Relaxed surfaces of RbZr4O2N3 (P63/mmc)

Miller indices refer to the conventional cell with roughly a = 3.3 Å, c = 28.8 Å. A slab's termination, or an adsorbate's site, needn't be the most stable one. Unless it was free, the lattice is the bulk crystal's, which may come from another functional.

A (0001) slab (12 N, 8 O, 4 Rb and 16 Zr atoms), relaxed in r2SCAN with the first 30 atoms held:
40
Lattice="3.2615 0 0 0 5.649 0 0 0 44.7177" pbc="T T F"
N 0 1.883 12.488
N 1.631 4.708 12.488
Zr 1.631 0.942 13.812
Zr 0 3.766 13.812
N 0 0 15.154
N 1.631 2.825 15.154
Zr 0 1.883 16.497
Zr 1.631 4.708 16.497
N 1.631 0.942 17.82
N 0 3.766 17.82
Zr 0 0 19.046
Zr 1.631 2.825 19.046
O 0 1.883 20.272
O 1.631 4.708 20.272
Rb 1.631 0.942 22.359
Rb 0 3.766 22.359
O 0 1.883 24.446
O 1.631 4.708 24.446
Zr 0 0 25.671
Zr 1.631 2.825 25.671
N 1.631 0.942 26.897
N 0 3.766 26.897
Zr 0 1.883 28.221
Zr 1.631 4.708 28.221
N 0 0 29.563
N 1.631 2.825 29.563
Zr 1.631 0.942 30.906
Zr 0 3.766 30.906
N 0 1.883 32.229
N 1.631 4.708 32.229
Rb 1.631 4.748 7.996
O 1.631 0.914 10.125
O 0 3.799 10.077
Zr 1.631 2.811 11.216
Zr 0 0.01 11.254
Zr 1.631 2.835 33.464
Zr 0 5.635 33.502
O 1.631 0.974 34.641
O 0 3.739 34.592
Rb 0 1.923 36.721

A (10-13) slab (24 N, 16 O, 8 Rb and 32 Zr atoms), relaxed in r2SCAN with the first 51 atoms held:
80
Lattice="3.2615 0 0 1.6307 30.0376 0 0 0 31.433" pbc="T T F"
Zr 3.261 9.88 12.176
O 3.261 16.609 12.192
N 1.631 8.344 12.706
Zr 1.631 15.167 12.75
N 1.631 28.877 12.855
N 3.261 26.054 13.007
N 1.631 23.23 13.158
Zr 3.261 6.903 13.264
N 3.261 13.725 13.307
O 3.261 20.613 13.37
O 1.631 5.461 13.821
Zr 1.631 12.19 13.837
Rb 3.261 3.193 14.136
Zr 3.261 29.788 14.105
Zr 1.631 27.076 14.289
N 3.261 10.636 14.362
Zr 3.261 24.235 14.435
Rb 3.261 18.079 14.587
Zr 1.631 21.523 14.619
Zr 1.631 9.083 14.886
O 1.631 15.812 14.902
O 3.261 0.66 15.354
N 3.261 7.548 15.416
Zr 3.261 14.37 15.459
N 3.261 28.08 15.565
N 1.631 25.257 15.717
N 3.261 22.434 15.868
Zr 1.631 6.106 15.974
N 1.631 12.929 16.017
O 1.631 19.816 16.079
O 3.261 4.664 16.531
Zr 3.261 11.393 16.547
Rb 1.631 2.397 16.846
Zr 1.631 28.991 16.814
Zr 3.261 26.279 16.998
N 1.631 9.84 17.071
Zr 1.631 23.438 17.144
Rb 1.631 17.283 17.297
Zr 3.261 20.726 17.328
Zr 3.261 8.286 17.596
O 3.261 15.015 17.612
N 1.631 6.751 18.126
O 3.261 29.901 18.063
Zr 1.631 13.574 18.169
N 1.631 27.283 18.275
N 3.261 24.46 18.426
N 1.631 21.637 18.578
Zr 3.261 5.309 18.683
N 3.261 12.132 18.727
O 1.631 3.868 19.241
Zr 1.631 10.596 19.257
O 3.261 22.255 8.201
Rb 3.261 19.508 8.528
Zr 1.631 22.913 9.274
O 1.631 17.218 9.512
Zr 3.261 15.956 10.198
N 3.261 23.976 10.446
N 1.631 14.477 10.515
O 1.631 21.369 10.612
Zr 3.261 12.984 11.241
N 1.631 11.371 11.607
Rb 1.631 18.936 11.749
Zr 1.631 25.002 11.708
Zr 3.261 27.84 11.779
Zr 3.261 22.309 11.967
Zr 3.261 28.228 19.426
Rb 3.261 1.56 19.691
N 3.261 9.106 19.825
Zr 3.261 22.787 19.817
Zr 1.631 25.464 19.809
Zr 1.631 7.493 20.192
N 1.631 23.612 20.774
O 1.631 29.152 20.79
N 3.261 6.006 20.92
N 3.261 26.606 20.982
Zr 1.631 4.533 21.235
O 3.261 3.266 21.937
Zr 1.631 27.661 22.155
Rb 1.631 1.056 22.957
O 3.261 28.33 23.228

A (10-12) slab (24 N, 16 O, 8 Rb and 32 Zr atoms), relaxed in r2SCAN with the first 34 atoms held:
80
Lattice="3.2615 0 0 0 29.3661 0 0 0 28.8349" pbc="T T F"
Zr 1.631 0.05 12.315
N 1.631 10.618 12.468
N 0 16.031 12.57
Zr 0 26.6 12.722
O 1.631 3.754 13.041
Zr 0 9.234 13.156
Zr 1.631 14.551 13.239
Zr 1.631 23.917 13.156
Rb 0 20.485 13.443
N 0 1.167 13.494
O 1.631 7.85 13.844
N 0 13.053 13.905
N 1.631 27.736 13.905
O 1.631 18.256 13.965
N 0 24.939 14.316
Rb 0 5.621 14.367
Zr 1.631 11.555 14.57
Zr 1.631 2.189 14.653
Zr 0 16.872 14.653
O 1.631 22.352 14.768
Zr 0 28.872 15.087
N 0 10.075 15.24
N 1.631 15.488 15.341
Zr 1.631 26.057 15.494
O 0 3.211 15.813
Zr 1.631 8.69 15.928
Zr 0 23.374 15.928
Zr 0 14.008 16.011
Rb 1.631 19.942 16.214
N 1.631 0.624 16.265
O 0 7.307 16.616
N 1.631 12.51 16.676
O 0 17.713 16.737
N 0 27.193 16.676
Rb 0 7.068 6.872
N 0 2.327 8.275
N 1.631 28.743 8.677
Zr 1.631 3.25 9.094
Zr 0 0.485 9.257
O 1.631 23.303 9.534
Rb 1.631 20.591 9.762
N 0 11.001 9.978
Zr 1.631 27.205 10.02
Zr 1.631 9.827 10.34
Zr 0 24.235 10.327
O 0 4.203 10.388
Zr 0 15.023 10.647
N 1.631 1.738 10.722
N 1.631 13.653 11.135
N 0 28.255 11.135
Rb 1.631 6.271 11.166
O 0 8.481 11.208
O 0 18.781 11.308
N 1.631 25.428 11.556
Zr 0 12.177 11.723
Zr 0 2.778 11.915
Zr 1.631 17.552 11.867
O 0 22.967 12.077
N 1.631 24.38 17.095
Zr 0 11.036 17.258
Zr 1.631 16.449 17.436
O 0 21.891 17.423
Zr 0 1.762 17.535
Rb 1.631 4.991 17.5
Zr 1.631 28.233 17.73
N 1.631 9.545 17.988
N 0 14.98 18.113
Zr 0 25.468 18.304
O 1.631 2.523 18.413
Zr 1.631 22.83 18.75
Zr 0 7.972 18.752
Zr 1.631 13.381 18.845
O 1.631 6.945 19.267
N 0 11.91 19.405
O 1.631 17.197 19.432
N 0 23.806 19.534
Zr 1.631 10.543 19.883
Zr 0 15.715 20.133
Rb 0 19.258 20.375
N 1.631 14.588 20.591

A (10-11) slab (24 N, 16 O, 8 Rb and 32 Zr atoms), relaxed in r2SCAN with the first 31 atoms held:
80
Lattice="3.2615 0 0 1.6307 28.9558 0 0 0 26.9357" pbc="T T F"
Zr 3.261 15.492 11.36
N 1.631 25.935 11.438
O 3.261 19.25 11.729
Zr 3.261 0.969 11.829
Zr 1.631 10.191 11.787
O 3.261 23.403 12.136
O 3.261 4.726 12.197
N 1.631 14.065 12.167
Zr 1.631 17.938 12.546
Zr 3.261 27.161 12.504
O 3.261 8.88 12.604
N 1.631 2.194 12.895
Zr 3.261 12.637 12.973
Zr 1.631 24.531 13.192
Rb 1.631 6.711 13.338
N 3.261 16.626 13.364
N 1.631 28.405 13.572
N 1.631 11.228 13.781
Rb 3.261 21.143 13.806
Zr 3.261 3.322 13.952
Zr 1.631 15.217 14.172
N 3.261 25.66 14.249
O 1.631 18.974 14.54
Zr 1.631 0.693 14.64
Zr 3.261 9.916 14.598
O 1.631 23.128 14.947
O 1.631 4.45 15.008
N 3.261 13.789 14.978
Zr 1.631 26.885 15.315
O 1.631 8.604 15.415
Zr 3.261 17.662 15.357
Rb 3.261 21.736 7.814
N 3.261 0.04 8.25
N 1.631 11.661 8.431
Zr 3.261 3.821 8.543
Zr 1.631 15.769 8.735
Zr 1.631 1.039 8.927
Zr 3.261 10.584 9.02
O 1.631 19.603 9.043
N 3.261 26.176 8.958
O 1.631 4.942 9.339
N 3.261 14.442 9.333
O 1.631 23.516 9.476
Zr 1.631 27.334 9.495
Zr 3.261 18.412 9.679
O 1.631 9.218 9.837
N 3.261 2.438 10.094
Zr 1.631 13.028 10.058
Rb 3.261 7.062 10.162
Zr 3.261 24.627 10.223
N 1.631 16.977 10.54
N 3.261 28.629 10.781
N 3.261 11.54 10.927
Rb 1.631 21.4 11.045
Zr 1.631 3.593 11.206
Zr 1.631 12.323 15.741
N 3.261 1.983 15.756
Zr 3.261 24.235 16.018
Rb 3.261 6.449 16.101
N 1.631 16.303 16.207
N 3.261 28.183 16.355
N 3.261 10.869 16.603
Zr 1.631 3.232 16.946
Rb 1.631 20.829 17.043
N 1.631 25.416 17.018
Zr 3.261 14.811 17.075
O 3.261 18.629 17.311
Zr 3.261 0.573 17.514
Zr 1.631 9.433 17.46
O 3.261 4.347 17.699
N 1.631 13.39 17.785
O 3.261 22.952 17.774
Zr 3.261 26.657 18.012
O 3.261 8.243 18.102
Zr 1.631 17.258 18.114
N 1.631 1.632 18.206
Zr 3.261 12.072 18.396
N 3.261 16.176 18.702
Zr 1.631 24.142 18.714
Rb 1.631 6.147 19.343
